Relaxed structures: P63mc BeO(11-20) on Pnma MgB4(101)

2 cells of BeO(11-20) on 1 of MgB4(101), with [0001] along [010]; the film is strained by +0.2% and −1.3% in the plane and +0.4% along its normal. The learned potential PET-MAD placed the film on the substrate, for up to three pairs of terminations. DFT then relaxed up to 6 Å on each side of the interface, with the rest of the substrate held and the rest of the film rigid, and the same atoms of each slab alone.

The interface (80 B, 48 Be, 20 Mg and 48 O atoms), relaxed in r2SCAN+rVV10:
196
Lattice="4.3772 0 0 0 9.1951 0 0 0 50.4" pbc="T T F"
Mg 1.054 3.664 6.528
B 1.095 1.339 6.613
Mg 3.278 8.069 6.636
B 2.468 0.978 7.345
B 4.099 0.983 7.344
B 3.278 4.794 7.299
B 1.091 7.323 7.553
B 2.433 6.303 7.837
B 4.125 6.303 7.841
B 1.093 9.064 7.775
B 0.247 4.694 8.508
B 1.932 4.689 8.496
B 3.283 1.929 8.673
B 3.279 3.665 8.733
B 0.256 0.793 9.095
B 1.936 0.791 9.094
B 1.092 6.197 9.063
Mg 3.284 7.725 9.664
Mg 1.097 2.892 9.941
B 3.284 0.847 10.123
B 1.094 6.79 10.709
Mg 3.286 4.773 10.819
Mg 1.094 9.086 11.226
B 3.283 1.475 11.739
B 2.443 6.842 11.755
B 4.123 6.842 11.755
B 1.094 3.997 12.06
B 1.094 5.732 12.198
B 2.443 2.99 12.306
B 4.123 2.99 12.306
B 0.254 1.376 12.929
B 1.934 1.376 12.929
B 3.283 7.829 13.037
B 3.283 0.369 13.176
B 1.094 2.891 13.497
B 0.254 6.719 13.48
B 1.934 6.719 13.48
Mg 3.283 4.475 14.01
Mg 1.094 8.783 14.402
B 3.283 6.778 14.515
B 1.094 3.532 15.116
Mg 3.283 1.527 15.23
Mg 1.094 5.835 15.622
B 3.283 7.419 16.134
B 2.443 3.591 16.151
B 4.123 3.591 16.151
B 1.094 0.746 16.456
B 1.094 2.482 16.594
B 2.443 8.934 16.702
B 4.123 8.934 16.702
B 0.254 7.32 17.325
B 1.934 7.32 17.325
B 3.283 4.578 17.433
B 3.283 6.313 17.572
B 0.254 3.468 17.877
B 1.934 3.468 17.877
B 1.094 8.835 17.893
Mg 3.283 1.224 18.406
Mg 1.094 5.532 18.797
B 3.283 3.527 18.911
B 1.094 0.281 19.512
Mg 3.283 7.471 19.626
Mg 1.094 2.584 20.017
B 2.443 0.34 20.547
B 4.123 0.34 20.547
B 3.283 4.168 20.53
B 1.094 6.69 20.852
B 1.094 8.426 20.99
B 2.443 5.683 21.098
B 4.123 5.683 21.098
B 0.254 4.069 21.721
B 1.934 4.069 21.721
B 3.283 1.327 21.829
B 3.283 3.062 21.968
B 0.254 0.217 22.272
B 1.934 0.217 22.272
B 1.094 5.584 22.289
Mg 3.292 7.14 22.808
Mg 1.092 2.285 23.207
B 3.281 0.249 23.303
B 1.107 6.22 23.906
Mg 3.284 4.18 24.115
Mg 1.104 8.524 24.363
B 3.274 0.854 24.931
B 2.453 6.274 24.939
B 4.143 6.278 24.942
B 1.088 3.419 25.303
B 1.106 5.162 25.401
B 2.426 2.387 25.506
B 4.125 2.387 25.491
B 0.246 0.796 26.075
B 1.927 0.794 26.078
B 3.287 7.226 26.235
B 3.275 8.984 26.473
B 1.074 2.262 26.744
B 0.293 6.148 26.663
B 1.933 6.164 26.658
Mg 1.063 8.37 27.397
Mg 3.298 3.284 27.467
B 3.312 5.917 27.575
Be 0.699 1.853 28.856
O 1.258 0.304 29.045
Be 2.831 0.495 29.038
O 3.445 1.932 29.033
O 3.405 6.443 29.083
O 1.21 4.892 29.244
Be 0.583 6.243 29.23
Be 2.712 4.998 29.27
O 3.397 8.789 30.32
O 1.221 2.575 30.365
Be 2.856 2.61 30.375
Be 0.663 4.083 30.438
O 3.39 4.148 30.431
O 1.186 7.226 30.35
Be 2.822 7.282 30.371
Be 0.666 8.787 30.351
O 1.206 0.298 31.731
Be 2.853 0.33 31.722
Be 0.67 1.839 31.708
O 3.396 1.853 31.738
O 3.379 6.473 31.716
O 1.193 4.907 31.793
Be 2.836 4.916 31.775
Be 0.655 6.442 31.756
O 1.201 2.599 33.081
Be 2.849 2.607 33.082
Be 0.659 4.135 33.105
O 3.388 4.151 33.099
O 1.198 7.211 33.083
Be 2.848 7.22 33.084
Be 0.662 8.751 33.08
O 3.389 8.752 33.073
O 1.199 0.307 34.434
Be 2.85 0.314 34.434
Be 0.661 1.846 34.434
O 3.386 1.852 34.434
O 1.199 4.905 34.434
Be 2.85 4.911 34.434
Be 0.661 6.443 34.434
O 3.386 6.45 34.434
O 1.199 2.606 35.784
Be 2.85 2.612 35.784
Be 0.661 4.144 35.784
O 3.386 4.151 35.784
O 1.199 7.203 35.784
Be 2.85 7.21 35.784
Be 0.661 8.742 35.784
O 3.386 8.749 35.784
O 1.199 0.307 37.134
Be 2.85 0.314 37.134
Be 0.661 1.846 37.134
O 3.386 1.852 37.134
O 1.199 4.905 37.134
Be 2.85 4.911 37.134
Be 0.661 6.443 37.134
O 3.386 6.45 37.134
O 1.199 2.606 38.484
Be 2.85 2.612 38.484
Be 0.661 4.144 38.485
O 3.386 4.151 38.484
O 1.199 7.203 38.484
Be 2.85 7.21 38.484
Be 0.661 8.742 38.485
O 3.386 8.749 38.484
O 1.199 0.307 39.835
Be 2.85 0.314 39.834
Be 0.661 1.846 39.835
O 3.386 1.852 39.835
O 1.199 4.905 39.835
Be 2.85 4.911 39.834
Be 0.661 6.443 39.835
O 3.386 6.45 39.835
O 1.198 2.602 41.176
Be 2.845 2.617 41.16
Be 0.657 4.141 41.161
O 3.387 4.156 41.177
O 1.198 7.2 41.176
Be 2.845 7.215 41.16
Be 0.657 8.739 41.161
O 3.387 8.753 41.177
O 1.203 0.305 42.536
O 3.391 1.857 42.536
O 1.203 4.903 42.536
O 3.391 6.455 42.536
Be 2.853 0.33 42.567
Be 0.663 1.831 42.567
Be 2.853 4.928 42.567
Be 0.663 6.429 42.567
Be 2.736 2.776 43.662
Be 0.55 3.983 43.662
Be 2.736 7.374 43.662
Be 0.55 8.581 43.662
O 1.234 2.625 43.843
O 3.424 4.133 43.844
O 1.234 7.223 43.843
O 3.424 8.731 43.844

The strained slab of P63mc BeO(11-20) alone (48 Be and 48 O atoms), relaxed in r2SCAN+rVV10:
96
Lattice="4.3772 0 0 0 9.1951 0 0 0 28" pbc="T T F"
O 1.218 0.28 6.608
O 3.406 1.781 6.608
O 1.218 4.877 6.608
O 3.406 6.378 6.608
Be 2.72 0.424 6.783
Be 0.532 1.636 6.783
Be 2.72 5.021 6.783
Be 0.532 6.233 6.783
O 1.185 2.553 7.914
Be 2.838 2.576 7.878
Be 0.65 4.081 7.878
O 3.374 4.104 7.914
O 1.185 7.151 7.915
Be 2.838 7.174 7.878
Be 0.649 8.679 7.878
O 3.373 8.701 7.914
O 1.183 0.253 9.278
Be 2.833 0.266 9.292
Be 0.644 1.794 9.292
O 3.371 1.808 9.278
O 1.182 4.85 9.278
Be 2.833 4.863 9.292
Be 0.644 6.392 9.292
O 3.371 6.405 9.278
O 1.184 2.557 10.626
Be 2.834 2.562 10.621
Be 0.645 4.096 10.622
O 3.373 4.101 10.625
O 1.184 7.155 10.626
Be 2.834 7.159 10.621
Be 0.646 8.694 10.621
O 3.373 8.698 10.626
O 1.183 0.257 11.971
Be 2.834 0.264 11.971
Be 0.645 1.796 11.972
O 3.37 1.802 11.971
O 1.183 4.855 11.971
Be 2.834 4.861 11.971
Be 0.645 6.393 11.972
O 3.37 6.4 11.971
O 1.183 2.556 13.322
Be 2.834 2.562 13.322
Be 0.645 4.095 13.322
O 3.37 4.101 13.322
O 1.183 7.153 13.322
Be 2.834 7.16 13.322
Be 0.645 8.692 13.322
O 3.37 8.699 13.322
O 1.183 0.257 14.672
Be 2.834 0.264 14.672
Be 0.645 1.796 14.672
O 3.37 1.802 14.672
O 1.183 4.855 14.672
Be 2.834 4.861 14.672
Be 0.645 6.393 14.672
O 3.37 6.4 14.672
O 1.183 2.556 16.022
Be 2.834 2.562 16.022
Be 0.645 4.095 16.022
O 3.37 4.101 16.022
O 1.183 7.153 16.022
Be 2.834 7.16 16.022
Be 0.645 8.692 16.022
O 3.37 8.699 16.022
O 1.183 0.257 17.372
Be 2.834 0.264 17.372
Be 0.645 1.796 17.372
O 3.37 1.802 17.372
O 1.183 4.855 17.372
Be 2.834 4.861 17.372
Be 0.645 6.393 17.372
O 3.37 6.4 17.372
O 1.182 2.552 18.714
Be 2.829 2.567 18.698
Be 0.641 4.091 18.698
O 3.371 4.106 18.715
O 1.182 7.15 18.714
Be 2.829 7.165 18.698
Be 0.641 8.689 18.698
O 3.371 8.703 18.715
O 1.187 0.255 20.074
Be 2.836 0.28 20.105
Be 0.647 1.781 20.105
O 3.374 1.807 20.073
O 1.187 4.853 20.074
Be 2.836 4.878 20.105
Be 0.647 6.379 20.105
O 3.374 6.405 20.073
Be 2.72 2.726 21.199
Be 0.533 3.933 21.199
Be 2.72 7.324 21.199
Be 0.533 8.531 21.199
O 1.218 2.575 21.381
O 3.408 4.083 21.381
O 1.218 7.173 21.381
O 3.408 8.681 21.381
